Relaxed structures from a DFT study of N at the asymmetric 82° grain boundary (-1 3 -2)/(-1 0 1) in C54 TiSi2

They can include metastable forms and reference structures, such as a clean host or a free molecule. Learned potentials proposed many of the starting structures, and made any amorphous part.

A form of the boundary (N8Si120Ti60), relaxed in r2SCAN:
188
Lattice="8.2465 0 0.0012 0.0123 9.7648 0.0106 1.9949 1.2996 32.0041" pbc="T T T"
Si 5.521 6.373 0.477
Ti 8.26 6.394 0.519
Si 0.686 8.85 0.543
Si 3.46 8.82 0.481
Ti 6.193 8.823 0.525
Si 2.74 6.407 0.551
Si 3.447 2.084 1.534
Si 1.399 4.515 1.547
Si 0.688 2.108 1.587
Ti 6.197 2.105 1.564
Ti 4.14 4.532 1.564
Si 6.869 4.556 1.573
Si 7.592 0.216 2.527
Si 1.419 7.534 2.537
Ti 2.074 0.233 2.617
Si 4.79 0.251 2.593
Ti 4.151 7.548 2.571
Si 6.892 7.551 2.625
Si 7.585 3.239 3.562
Si 5.511 5.619 3.572
Si 4.802 3.233 3.658
Ti 2.087 3.267 3.691
Si 2.759 5.72 3.67
Ti 8.29 5.68 3.714
Ti 6.213 1.381 4.612
Ti 8.301 8.747 4.602
Si 5.456 8.754 4.612
Si 3.493 1.347 4.679
Si 0.665 1.432 4.685
Si 2.76 8.723 4.72
Si 6.751 6.93 5.398
Si 1.504 6.817 5.534
Si 3.6 4.305 5.577
Si 0.556 4.326 5.778
Ti 6.181 4.47 5.846
Ti 4.126 6.83 5.754
Si 1.541 9.852 6.624
Si 7.54 2.404 6.678
Si 6.761 9.892 6.683
Ti 4.185 9.7 6.818
Si 4.79 2.486 6.867
Ti 2.085 2.552 6.866
Si 8.268 8.171 7.235
N 1.11 4.584 7.519
Si 2.581 5.58 7.647
N 6.468 5.33 7.725
N 4.506 7.587 7.741
Si 2.583 0.808 8.728
Ti 8.212 1.049 8.743
Si 3.579 3.517 8.745
Ti 8.132 5.983 8.722
Si 5.185 6.094 8.662
N 1.987 6.882 8.719
Si 3.15 8.177 8.737
Ti 6.185 8.469 8.737
Si 5.577 1.109 8.809
Ti 6.218 3.604 8.759
Si 8.798 3.506 8.913
Ti 2.075 2.369 10.689
Ti 4.078 9.68 10.703
Si 4.827 2.375 10.826
Ti 4.107 4.834 10.753
Ti 1.99 7.181 10.779
Si 4.838 7.261 10.839
Si 7.47 7.26 10.803
Si 1.271 9.664 10.766
Si 6.951 9.67 10.823
Si 7.485 2.324 10.861
Si 1.293 4.769 10.889
Si 6.882 4.814 10.864
Si 3.383 1.167 12.847
Ti 6.167 1.2 12.883
Si 8.976 1.194 12.864
Si 2.761 3.612 12.86
Si 5.431 3.648 12.9
Ti 8.216 3.643 12.888
Si 3.366 6.057 12.883
Ti 6.142 6.103 12.885
Si 8.913 6.086 12.934
Si 2.76 8.499 12.861
Si 5.429 8.545 12.901
Ti 8.222 8.52 12.893
Ti 4.088 2.464 14.941
Ti 2.038 4.903 14.949
Ti 4.099 7.355 14.945
Ti 2.05 9.796 14.943
Si 1.305 2.466 14.96
Si 6.878 2.473 14.97
Si 4.813 4.907 14.97
Si 7.492 4.916 14.976
Si 1.326 7.352 14.978
Si 6.883 7.362 14.974
Si 4.826 9.795 14.972
Si 7.509 9.8 14.966
Si 2.749 1.299 17.036
Si 5.432 1.304 17.03
Si 3.375 3.737 17.029
Si 8.933 3.747 17.025
Si 2.766 6.183 17.027
Si 5.445 6.192 17.032
Si 3.38 8.626 17.032
Si 8.953 8.633 17.042
Ti 8.209 1.304 17.06
Ti 6.16 3.744 17.058
Ti 8.221 6.196 17.054
Ti 6.17 8.635 17.061
Ti 2.037 2.579 19.11
Si 4.829 2.554 19.102
Si 7.499 2.6 19.141
Si 1.346 5.014 19.068
Ti 4.116 4.996 19.117
Si 6.892 5.042 19.119
Ti 2.043 7.456 19.115
Si 4.827 7.451 19.102
Si 7.497 7.487 19.142
Si 1.282 9.905 19.138
Ti 4.092 9.899 19.12
Si 6.875 9.932 19.156
Si 3.376 6.286 21.139
Si 8.965 6.33 21.113
Si 2.774 8.775 21.141
Si 3.308 1.43 21.179
Si 8.988 1.435 21.236
Si 2.789 3.839 21.2
Si 5.42 3.838 21.163
Ti 8.268 3.918 21.224
Ti 6.152 6.265 21.249
Si 5.431 8.725 21.177
Ti 6.181 1.419 21.3
Ti 8.183 8.73 21.313
Si 1.461 7.593 23.09
Ti 4.041 7.495 23.244
Si 4.681 9.99 23.194
Ti 4.073 2.63 23.265
Si 7.108 2.922 23.266
N 8.271 4.217 23.283
Si 5.073 5.005 23.34
Ti 2.126 5.116 23.281
Si 6.68 7.582 23.257
Ti 2.046 10.05 23.26
Si 7.675 10.292 23.275
N 5.753 3.512 24.261
N 3.791 5.77 24.278
Si 7.678 5.519 24.356
N 9.149 6.516 24.484
Si 1.99 2.928 24.768
Ti 8.173 8.547 25.136
Si 5.468 8.613 25.135
Ti 6.074 1.4 25.184
Si 3.498 1.207 25.319
Si 2.718 8.695 25.325
Si 8.718 1.247 25.379
Ti 6.133 4.269 26.249
Ti 4.077 6.629 26.157
Si 9.702 6.773 26.224
Si 6.658 6.794 26.425
Si 8.754 4.282 26.469
Si 3.507 4.169 26.605
Si 7.498 2.376 27.282
Si 9.593 9.667 27.317
Si 6.765 9.752 27.323
Si 4.802 2.345 27.39
Ti 1.958 2.352 27.4
Ti 4.045 9.718 27.391
Ti 1.968 5.419 28.289
Si 7.499 5.379 28.333
Ti 8.172 7.832 28.312
Si 5.456 7.866 28.344
Si 4.747 5.48 28.431
Si 2.673 7.86 28.441
Si 3.366 3.549 29.378
Ti 6.107 3.551 29.431
Si 5.468 10.848 29.41
Ti 8.185 10.866 29.385
Si 8.839 3.565 29.466
Si 2.666 10.883 29.475
Si 3.39 6.543 30.429
Ti 6.118 6.568 30.439
Ti 4.062 8.994 30.439
Si 9.57 8.991 30.415
Si 8.86 6.585 30.456
Si 6.811 9.015 30.468
Si 9.573 2.249 31.46
Ti 4.065 2.276 31.478
Si 6.798 2.279 31.521
Ti 1.999 4.705 31.484
Si 4.737 4.726 31.525
Si 7.518 4.692 31.451

The guest in the perfect crystal (NSi96Ti48), relaxed in r2SCAN:
145
Lattice="12.6842 0 0 5.9324 12.5747 0 -0.2075 6.6507 12.6045" pbc="T T T"
Si 8.384 1.788 0.066
Si 6.132 5.985 0.101
Si 16.561 10.184 0.064
Si 7.98 12.346 0.449
Si 12.481 3.966 0.459
Si 10.29 8.209 0.505
Ti 6.136 3.252 0.603
Ti 3.882 7.447 0.6
Ti 14.313 11.639 0.592
Ti 12.474 1.237 0.976
Ti 10.231 5.441 1.007
Ti 7.989 9.614 0.995
Si 3.886 4.718 1.135
Si 14.319 8.91 1.135
Si 12.064 13.105 1.125
Si 10.223 2.705 1.521
Si 5.727 11.083 1.504
Si 3.885 2.098 1.641
Si 14.327 6.289 1.648
Si 7.971 6.868 1.61
Si 12.073 10.481 1.647
Si 7.966 4.262 2.049
Si 16.148 12.654 2.018
Si 5.719 8.455 2.05
Ti 1.635 3.564 2.169
Ti 12.084 7.751 2.196
Ti 9.816 11.945 2.161
Ti 7.967 1.545 2.562
Ti 5.722 5.733 2.577
Ti 16.159 9.929 2.56
Si 12.073 5.025 2.71
Si 9.821 9.226 2.724
Si 7.567 13.415 2.678
Si 5.717 3.008 3.103
Si 3.474 7.198 3.102
Si 13.906 11.397 3.089
Si 12.066 2.401 3.2
Si 9.835 6.601 3.242
Si 7.562 10.792 3.197
Si 3.471 4.575 3.615
Si 13.917 8.771 3.614
Si 11.652 12.957 3.601
Ti 9.812 3.87 3.746
Ti 5.3 12.245 3.713
Ti 7.563 8.072 3.77
Ti 13.907 6.042 4.148
Ti 11.666 10.235 4.144
Ti 9.397 14.419 4.141
Si 7.559 5.339 4.296
Si 5.3 9.525 4.279
Si 15.734 13.71 4.26
Si 9.41 11.681 4.648
Si 1.22 3.317 4.668
Si 11.666 7.515 4.69
Si 7.555 2.706 4.788
Si 5.314 6.905 4.802
Si 15.73 11.084 4.78
Si 7.137 13.237 5.128
Si 11.651 4.885 5.182
Si 9.423 9.064 5.185
Ti 5.305 4.172 5.332
Ti 3.063 8.363 5.326
Ti 13.487 12.556 5.314
Ti 9.406 6.346 5.728
Ti 7.157 10.518 5.682
Ti 17.559 14.737 5.681
Si 11.242 14.023 5.847
Si 3.059 5.636 5.858
Si 13.502 9.834 5.859
Si 9.382 3.626 6.241
Si 4.881 12.012 6.19
Si 7.156 7.804 6.257
Si 13.502 7.21 6.373
Si 11.248 11.405 6.364
Si 8.99 15.596 6.375
Si 15.313 13.584 6.736
Si 7.148 5.184 6.767
Si 4.903 9.376 6.763
Ti 8.985 12.861 6.824
Ti 0.806 4.488 6.889
Ti 11.25 8.681 6.909
Ti 4.903 6.646 7.3
Ti 15.346 10.852 7.291
Si 6.718 14.313 7.313
Ti 13.072 15.038 7.293
Si 11.249 5.955 7.432
Si 9.002 10.124 7.412
Si 2.66 8.123 7.828
Si 6.695 11.691 7.84
Si 13.093 12.31 7.822
Si 10.828 16.49 7.834
Si 9 7.52 7.946
Si 17.158 15.915 7.916
Si 2.65 5.484 8.338
Si 13.103 9.691 8.337
Si 10.826 13.861 8.333
Ti 4.454 13.158 8.408
Ti 8.999 4.793 8.472
Ti 6.751 8.981 8.468
Ti 13.093 6.962 8.869
Ti 10.85 11.146 8.877
Ti 8.54 15.255 8.902
Si 6.748 6.261 9.009
Si 4.509 10.454 9.011
Si 14.922 14.637 9.002
Si 8.651 12.37 9.209
Si 10.849 8.427 9.405
Si 6.343 16.829 9.406
Si 4.505 7.84 9.512
Si 14.93 12.018 9.516
Si 12.678 16.214 9.517
Si 6.132 14.376 9.72
Si 10.832 5.815 9.911
Si 8.593 9.991 9.931
Ti 2.26 9.3 10.049
N 7.592 13.486 10.022
Ti 12.684 13.485 10.049
Ti 10.431 17.687 10.046
Ti 8.587 7.28 10.442
Ti 6.387 11.559 10.41
Ti 16.767 15.671 10.444
Si 2.254 6.578 10.578
Si 12.695 10.751 10.59
Si 10.457 14.96 10.602
Si 6.343 8.76 10.969
Si 4.095 12.949 10.959
Si 14.514 17.128 10.972
Si 12.688 8.141 11.089
Si 10.476 12.315 11.111
Si 8.192 16.574 11.1
Si 6.339 6.124 11.484
Si 4.099 10.329 11.487
Si 14.522 14.51 11.488
Ti 10.439 9.589 11.632
Ti 5.926 18.002 11.621
Ti 8.232 13.818 11.762
Ti 4.094 7.598 12.013
Ti 14.534 11.78 12.02
Ti 12.281 15.975 12.019
Si 10.426 6.874 12.152
Si 8.185 11.026 12.194
Si 5.897 15.287 12.19
Si 1.843 9.053 12.546
Si 10.036 17.444 12.544
Si 12.291 13.25 12.561

The guest in the perfect crystal (NSi96Ti48), relaxed in r2SCAN:
145
Lattice="12.6842 0 0 5.9324 12.5747 0 -0.2075 6.6507 12.6045" pbc="T T T"
Si 8.386 1.801 0.052
Si 6.144 5.992 0.074
Si 16.572 10.179 0.051
Si 7.986 12.332 0.43
Si 12.474 3.963 0.462
Si 10.239 8.158 0.46
Ti 6.143 3.265 0.584
Ti 3.883 7.463 0.62
Ti 14.321 11.64 0.575
Ti 12.478 1.236 0.985
Ti 10.23 5.429 0.994
Ti 7.985 9.621 0.982
Si 3.891 4.731 1.134
Si 14.31 8.921 1.129
Si 12.077 13.11 1.112
Si 10.229 2.699 1.521
Si 7.983 6.9 1.533
Si 5.729 11.083 1.508
Si 3.902 2.108 1.616
Si 14.322 6.298 1.648
Si 12.062 10.481 1.628
Si 7.98 4.274 2.029
Si 5.738 8.465 2.036
Si 16.156 12.659 2.017
Ti 9.829 11.949 2.142
Ti 1.64 3.567 2.168
Ti 12.071 7.753 2.177
Ti 16.16 9.925 2.545
Ti 7.984 1.551 2.552
Ti 5.729 5.742 2.57
Si 7.606 13.434 2.636
Si 12.07 5.017 2.707
Si 9.827 9.221 2.695
Si 5.737 3.013 3.085
Si 3.479 7.206 3.107
Si 13.888 11.402 3.064
Si 12.075 2.404 3.224
Si 9.824 6.599 3.216
Si 7.583 10.789 3.197
Si 3.485 4.588 3.6
Si 13.916 8.766 3.61
Si 11.669 12.965 3.584
Ti 9.821 3.87 3.743
Ti 7.573 8.075 3.749
Ti 5.325 12.259 3.715
Ti 13.912 6.039 4.14
Ti 11.672 10.229 4.131
Ti 9.442 14.436 4.101
Si 7.576 5.347 4.272
Si 5.315 9.533 4.266
Si 15.747 13.703 4.282
Si 9.443 11.69 4.636
Si 1.258 3.304 4.667
Si 11.666 7.503 4.673
Si 15.672 11.093 4.735
Si 7.572 2.716 4.777
Si 5.326 6.92 4.791
Si 7.294 13.211 5.036
Si 11.663 4.872 5.184
Si 9.426 9.075 5.17
Ti 5.332 4.193 5.313
Ti 3.076 8.385 5.324
Ti 13.496 12.561 5.302
Ti 9.414 6.354 5.713
Ti 7.178 10.529 5.695
Si 3.074 5.657 5.848
Si 11.268 14.027 5.835
Ti 17.619 14.651 5.759
Si 13.507 9.836 5.856
Si 9.402 3.622 6.24
Si 7.166 7.823 6.247
Si 4.856 11.926 6.165
Si 9.086 15.641 6.329
Si 13.508 7.213 6.362
Si 11.266 11.405 6.356
Si 15.288 13.597 6.75
Si 7.163 5.209 6.75
Si 4.911 9.413 6.759
Ti 0.817 4.46 6.895
Ti 11.26 8.681 6.894
Ti 9.063 12.869 6.861
Si 6.997 14.388 7.206
Ti 4.912 6.668 7.288
Ti 15.359 10.887 7.288
N 5.73 13.091 7.288
Ti 13.087 15.06 7.281
Si 11.254 5.953 7.429
Si 9.032 10.123 7.409
Si 2.661 8.137 7.821
Si 13.075 12.334 7.816
Si 10.853 16.524 7.818
Si 9.004 7.527 7.939
Si 6.893 11.724 7.94
Si 17.15 15.959 7.94
Si 2.656 5.507 8.323
Si 13.087 9.706 8.341
Si 10.854 13.902 8.328
Ti 9 4.804 8.462
Ti 6.742 9.022 8.46
Ti 4.344 13.191 8.577
Ti 8.583 15.35 8.85
Ti 13.095 6.981 8.862
Ti 10.841 11.163 8.865
Si 6.748 6.272 8.997
Si 4.485 10.443 9.034
Si 14.87 14.692 9.032
Si 10.844 8.434 9.395
Si 8.599 12.673 9.393
Si 6.333 16.812 9.392
Si 4.498 7.834 9.51
Si 14.852 11.986 9.544
Si 12.673 16.223 9.518
Si 10.84 5.814 9.903
Si 8.591 10.021 9.902
Si 6.357 14.239 9.956
Ti 10.426 17.684 10.039
Ti 2.241 9.285 10.051
Ti 12.671 13.489 10.056
Ti 8.591 7.28 10.434
Ti 6.338 11.48 10.447
Ti 16.772 15.643 10.437
Si 2.248 6.567 10.569
Si 12.665 10.756 10.59
Si 10.424 14.949 10.58
Si 6.34 8.746 10.963
Si 14.521 17.121 10.959
Si 12.68 8.135 11.092
Si 10.439 12.328 11.1
Si 4.065 12.904 11.056
Si 8.177 16.517 11.086
Si 6.34 6.12 11.475
Si 4.08 10.301 11.491
Si 14.508 14.494 11.509
Ti 10.427 9.605 11.619
Ti 8.192 13.794 11.648
Ti 5.928 17.984 11.614
Ti 4.092 7.581 12.006
Ti 14.511 11.768 12.034
Ti 12.272 15.969 12.014
Si 10.43 6.874 12.149
Si 8.18 11.07 12.158
Si 5.929 15.258 12.165
Si 1.836 9.044 12.548
Si 10.026 17.426 12.535
Si 12.266 13.237 12.558

The guest in the perfect crystal (NSi96Ti48), relaxed in r2SCAN:
145
Lattice="12.6842 0 0 5.9324 12.5747 0 -0.2075 6.6507 12.6045" pbc="T T T"
Si 8.381 1.805 0.061
Si 6.139 6.002 0.085
Si 16.569 10.182 0.06
Si 7.981 12.333 0.436
Si 12.469 3.968 0.462
Si 10.231 8.16 0.464
Ti 6.135 3.27 0.592
Ti 3.88 7.469 0.624
Ti 14.315 11.646 0.588
Ti 12.471 1.239 0.986
Ti 10.223 5.434 0.999
Ti 7.979 9.624 0.991
Si 3.887 4.737 1.137
Si 14.311 8.929 1.138
Si 12.069 13.115 1.121
Si 10.22 2.707 1.524
Si 7.979 6.902 1.539
Si 5.726 11.091 1.516
Si 3.897 2.112 1.621
Si 12.064 10.491 1.638
Si 14.318 6.306 1.651
Si 7.973 4.279 2.036
Si 5.733 8.474 2.042
Si 16.15 12.668 2.026
Ti 1.638 3.573 2.174
Ti 12.069 7.764 2.18
Ti 9.823 11.953 2.15
Ti 7.974 1.556 2.559
Ti 5.724 5.747 2.578
Ti 16.16 9.94 2.562
Si 7.599 13.442 2.632
Si 12.069 5.028 2.709
Si 9.824 9.23 2.702
Si 5.725 3.02 3.09
Si 3.475 7.213 3.114
Si 13.899 11.4 3.081
Si 12.072 2.418 3.2
Si 9.821 6.608 3.221
Si 7.575 10.795 3.207
Si 3.479 4.6 3.603
Si 13.915 8.781 3.619
Si 11.659 12.969 3.592
Ti 5.324 12.264 3.717
Ti 9.817 3.878 3.755
Ti 7.569 8.075 3.753
Ti 13.908 6.053 4.145
Ti 11.668 10.241 4.142
Ti 9.432 14.448 4.105
Si 7.568 5.349 4.281
Si 5.315 9.54 4.283
Si 15.734 13.715 4.29
Si 9.436 11.697 4.646
Si 1.248 3.304 4.679
Si 11.664 7.521 4.678
Si 7.551 2.719 4.783
Si 5.319 6.925 4.797
Si 15.724 11.139 4.768
Si 7.31 13.196 5.024
Si 11.658 4.926 5.176
Si 9.42 9.081 5.176
Ti 5.323 4.198 5.318
Ti 3.074 8.393 5.333
Ti 13.48 12.563 5.307
Ti 9.408 6.361 5.715
Ti 7.167 10.551 5.72
Ti 17.562 14.751 5.725
Si 11.253 14.031 5.841
Si 3.067 5.662 5.854
Si 13.509 9.853 5.867
Si 7.166 7.817 6.248
Si 4.982 11.908 6.234
Si 9.37 3.623 6.253
Si 9.08 15.651 6.336
Si 13.505 7.221 6.368
Si 11.248 11.413 6.367
Si 7.154 5.211 6.758
Si 4.924 9.366 6.783
Si 15.232 13.617 6.771
Ti 0.803 4.47 6.897
Ti 11.257 8.69 6.902
Ti 9.024 12.867 6.878
N 5.523 13.423 7.122
Si 6.988 14.395 7.202
Ti 4.907 6.666 7.298
Ti 15.373 10.901 7.297
Ti 13.071 15.063 7.293
Si 11.244 5.976 7.433
Si 9.03 10.101 7.424
Si 2.657 8.141 7.828
Si 13.064 12.338 7.821
Si 10.848 16.526 7.828
Si 9.005 7.524 7.944
Si 6.947 11.542 8.007
Si 17.119 16.047 7.951
Si 2.649 5.511 8.329
Si 13.087 9.711 8.347
Si 10.842 13.901 8.331
Ti 8.985 4.815 8.476
Ti 6.75 8.94 8.49
Ti 4.366 13.158 8.564
Ti 13.089 6.989 8.87
Ti 10.835 11.161 8.875
Ti 8.57 15.35 8.856
Si 6.743 6.253 9.012
Si 4.509 10.425 9.019
Si 14.872 14.698 9.031
Si 10.841 8.437 9.404
Si 8.605 12.679 9.412
Si 6.334 16.81 9.403
Si 4.489 7.818 9.525
Si 14.843 11.983 9.547
Si 12.667 16.218 9.53
Si 10.834 5.82 9.913
Si 8.58 10.012 9.905
Si 6.348 14.227 9.943
Ti 10.417 17.683 10.048
Ti 2.239 9.284 10.056
Ti 12.665 13.489 10.062
Ti 8.582 7.283 10.442
Ti 6.321 11.493 10.444
Ti 16.767 15.648 10.438
Si 2.238 6.567 10.577
Si 12.664 10.758 10.594
Si 10.417 14.95 10.585
Si 6.329 8.744 10.981
Si 14.515 17.124 10.974
Si 12.673 8.139 11.097
Si 10.431 12.33 11.105
Si 4.062 12.908 11.069
Si 8.173 16.518 11.094
Si 6.33 6.116 11.487
Si 4.077 10.3 11.49
Si 14.504 14.499 11.511
Ti 10.419 9.611 11.623
Ti 5.922 17.987 11.622
Ti 8.18 13.796 11.65
Ti 4.083 7.579 12.017
Ti 14.51 11.776 12.033
Ti 12.265 15.969 12.025
Si 10.421 6.878 12.156
Si 8.169 11.073 12.163
Si 5.925 15.258 12.165
Si 10.021 17.427 12.545
Si 1.83 9.047 12.553
Si 12.26 13.241 12.564
